Relaxed point defects in CuSbO4Cs2 (P21/m)

Each is one defect in a periodic cell, named by the atoms that it adds and removes. Nearby atoms may have rearranged, and its site needn't be the most stable one. Unless it was free, the lattice is the bulk crystal's, which may come from another functional.

One O vacancy (Cs16Cu8O31Sb8, charge +2), loosely relaxed in r2SCAN:
63
Lattice="-5.4274 6.4471 -8.1669 -5.4274 -6.4471 -8.1669 -13.0104 0 1.275" pbc="T T T"
O -10.661 0.131 -14.539
O -17.163 0.071 -13.904
Sb -9.552 1.614 -13.854
Sb -16.089 1.613 -13.482
Cs -10.158 -1.712 -11.958
Cs -12.727 1.612 -11.932
O -13.324 -1.592 -11.642
O -15.918 1.611 -11.62
Cs -19.051 1.612 -11.353
Cs -16.627 -1.627 -11.312
O -19.868 -1.591 -10.999
Sb -13.178 -1.596 -9.779
O -8.318 -1.55 -9.482
O -8.318 4.771 -9.482
Cs -9.055 -4.834 -9.304
O -12.113 -3.137 -9.328
O -12.111 -0.055 -9.327
O -12.109 3.28 -9.329
Cs -9.009 1.611 -9.183
Sb -19.706 -1.596 -9.137
O -14.793 -1.593 -8.838
O -14.792 4.816 -8.839
O -18.675 -3.154 -8.663
O -18.631 -0.057 -8.7
O -18.63 3.279 -8.695
Cs -15.573 -4.836 -8.612
Cs -15.551 1.612 -8.649
Cu -5.427 -6.383 -8.144
Cu -5.423 -3.286 -8.149
Cu -11.929 -3.207 -7.531
Cu -11.934 0.012 -7.528
Cu -11.933 3.215 -7.53
Cu -11.929 6.432 -7.532
Cu -18.439 0.02 -6.907
Cu -18.436 3.216 -6.901
O -5.216 -3.34 -6.378
Cs -8.248 -1.654 -6.403
O -5.245 0.078 -6.388
O -5.237 3.163 -6.382
Cs -8.25 4.88 -6.402
O -9.054 -4.833 -6.269
O -9.068 1.614 -6.227
Sb -4.176 1.616 -5.938
Cs -14.844 -1.677 -5.78
Cs -14.839 4.901 -5.778
O -11.737 -3.293 -5.736
O -11.742 0.073 -5.733
O -11.742 3.156 -5.734
O -15.678 -4.84 -5.62
O -15.567 1.613 -5.593
Sb -10.682 1.614 -5.278
O -4.055 1.612 -4.071
Cs -4.727 -1.507 -3.795
Cs -7.273 1.614 -3.732
O -7.894 -1.632 -3.477
O -10.533 1.613 -3.416
Cs -11.198 -1.595 -3.146
Cs -13.745 1.61 -3.124
O -14.439 -1.637 -2.831
Sb -7.751 -1.628 -1.614
O -6.684 -0.087 -1.163
Sb -14.278 -1.63 -0.969
O -13.245 -0.073 -0.492

One O vacancy (Cs16Cu8O31Sb8), loosely relaxed in r2SCAN:
63
Lattice="-5.4274 6.4471 -8.1669 -5.4274 -6.4471 -8.1669 -13.0104 0 1.275" pbc="T T T"
Cu -10.873 0.022 -16.261
O -10.713 0.134 -14.462
O -17.327 0.074 -13.877
Sb -16.246 1.614 -13.465
Sb -22.426 1.604 -12.913
O -9.442 1.61 -12.274
Cs -12.599 1.611 -12.071
Cs -10.09 -1.548 -11.981
O -13.345 -1.634 -11.638
O -16.077 1.613 -11.597
Cs -16.613 -1.6 -11.346
Cs -19.203 1.612 -11.138
O -19.792 -1.647 -10.968
Sb -13.171 -1.611 -9.771
O -8.274 -1.621 -9.481
O -8.278 4.832 -9.483
O -12.122 -0.053 -9.354
O -12.12 3.271 -9.355
Cs -9.163 -4.837 -9.26
O -12.131 -3.172 -9.34
Cs -9.148 1.611 -9.323
Sb -19.639 -1.639 -9.096
O -14.806 -1.61 -8.854
O -14.806 4.827 -8.856
Cs -15.713 -4.844 -8.715
O -18.577 -3.18 -8.65
O -18.584 -0.075 -8.702
Cs -15.546 1.612 -8.693
O -18.579 3.301 -8.703
Cu -5.404 -3.229 -8.102
Cu -12.021 -6.432 -7.526
Cu -12.022 -3.24 -7.526
Cu -11.936 0.016 -7.544
Cu -11.934 3.204 -7.545
Cu -18.393 -0.011 -6.894
Cu -18.383 3.242 -6.896
Cs -8.197 -1.623 -6.425
O -5.208 0.055 -6.358
O -5.196 3.181 -6.36
Cs -8.198 4.85 -6.424
O -5.237 -3.335 -6.302
O -9.186 -4.827 -6.211
O -9.062 1.612 -6.198
Sb -4.173 1.614 -5.927
Cs -14.735 -1.427 -5.775
Cs -14.719 4.643 -5.775
O -11.907 -3.299 -5.708
O -11.767 0.064 -5.731
O -11.767 3.16 -5.732
O -15.538 1.61 -5.555
Sb -10.707 1.612 -5.306
O -3.999 1.612 -4.061
Cs -4.661 -1.676 -3.816
Cs -7.231 1.608 -3.745
O -7.915 -1.593 -3.472
O -10.564 1.612 -3.434
Cs -11.189 -1.622 -3.18
Cs -13.746 1.606 -3.033
O -14.363 -1.58 -2.801
Sb -7.743 -1.619 -1.606
O -6.707 -0.057 -1.173
Sb -14.214 -1.587 -0.928
O -13.166 -0.039 -0.479

One O vacancy (Cs16Cu8O31Sb8, charge +1, atomic moments summing to 1 μB), loosely relaxed in r2SCAN:
63
Lattice="-5.4274 6.4471 -8.1669 -5.4274 -6.4471 -8.1669 -13.0104 0 1.275" pbc="T T T"
Cu -10.899 0.036 -16.253
O -10.732 0.155 -14.47
O -17.328 0.079 -13.88
Sb -16.242 1.613 -13.45
Sb -22.418 1.596 -12.888
O -9.432 1.607 -12.262
Cs -12.605 1.61 -12.077
Cs -10.114 -1.544 -11.965
O -13.36 -1.637 -11.643
O -16.072 1.612 -11.587
Cs -16.617 -1.598 -11.335
Cs -19.19 1.614 -11.134
O -19.8 -1.646 -10.973
Sb -13.183 -1.616 -9.78
O -8.277 -1.621 -9.461
O -8.281 4.833 -9.462
O -12.125 -0.063 -9.363
O -12.116 3.281 -9.365
Cs -9.167 -4.837 -9.266
O -12.134 -3.168 -9.332
Cs -9.143 1.611 -9.334
Sb -19.66 -1.636 -9.106
O -14.8 -1.62 -8.835
O -14.797 4.832 -8.837
Cs -15.677 -4.842 -8.728
O -18.602 -0.08 -8.687
Cs -15.555 1.612 -8.701
O -18.596 3.305 -8.683
O -18.59 -3.164 -8.631
Cu -5.415 -3.239 -8.097
Cu -11.934 0.017 -7.559
Cu -11.927 3.207 -7.562
Cu -12.02 -6.429 -7.524
Cu -12.021 -3.246 -7.523
Cu -18.415 -0.008 -6.886
Cu -18.406 3.242 -6.882
Cs -8.255 -1.616 -6.407
O -5.216 0.068 -6.36
O -5.201 3.173 -6.357
Cs -8.269 4.837 -6.408
O -5.223 -3.343 -6.317
O -9.199 -4.828 -6.223
O -9.066 1.612 -6.209
Sb -4.167 1.615 -5.906
Cs -14.714 -1.418 -5.755
O -11.762 0.069 -5.751
O -11.757 3.159 -5.753
Cs -14.701 4.636 -5.76
O -11.91 -3.306 -5.71
O -15.547 1.611 -5.558
Sb -10.702 1.612 -5.303
O -4.004 1.612 -4.045
Cs -4.679 -1.68 -3.805
Cs -7.226 1.609 -3.752
O -7.928 -1.592 -3.478
O -10.574 1.612 -3.433
Cs -11.187 -1.625 -3.168
Cs -13.745 1.609 -3.026
O -14.367 -1.579 -2.803
Sb -7.752 -1.616 -1.615
O -6.707 -0.062 -1.167
Sb -14.235 -1.592 -0.935
O -13.181 -0.054 -0.455
